Relaxed crystal structures

NaBaAlH6 (Pnma), relaxed in r2SCAN:
{"group": "Pnma", "cell": {"a": 8.831, "b": 5.306, "c": 9.61}, "sites": [["Na", "4c", 0.1354, 0.25, 0.0561], ["Ba", "4c", 0.4628, 0.25, 0.8202], ["Al", "4c", 0.256, 0.25, 0.4223], ["H", "4c", 0.1036, 0.25, 0.3007], ["H", "4c", 0.4026, 0.25, 0.5466], ["H", "8d", 0.1602, 0.0206, 0.5204], ["H", "8d", 0.1653, 0.5013, 0.8337]]}

KBaAlH6 (F-43m), relaxed in r2SCAN:
{"group": "F-43m", "cell": {"a": 7.896}, "sites": [["K", "4a", 0, 0, 0], ["Ba", "4b", 0.5, 0.5, 0.5], ["Al", "4c", 0.25, 0.25, 0.25], ["H", "24g", 0.0289, 0.25, 0.25]]}

KBaAlH6 (Pnma), relaxed in r2SCAN:
{"group": "Pnma", "cell": {"a": 8.991, "b": 5.463, "c": 10.112}, "sites": [["K", "4c", 0.1315, 0.25, 0.0728], ["Ba", "4c", 0.466, 0.25, 0.8261], ["Al", "4c", 0.2393, 0.25, 0.4268], ["H", "4c", 0.0871, 0.25, 0.3187], ["H", "4c", 0.3783, 0.25, 0.5521], ["H", "8d", 0.1451, 0.0246, 0.5163], ["H", "8d", 0.1767, 0.5119, 0.838]]}
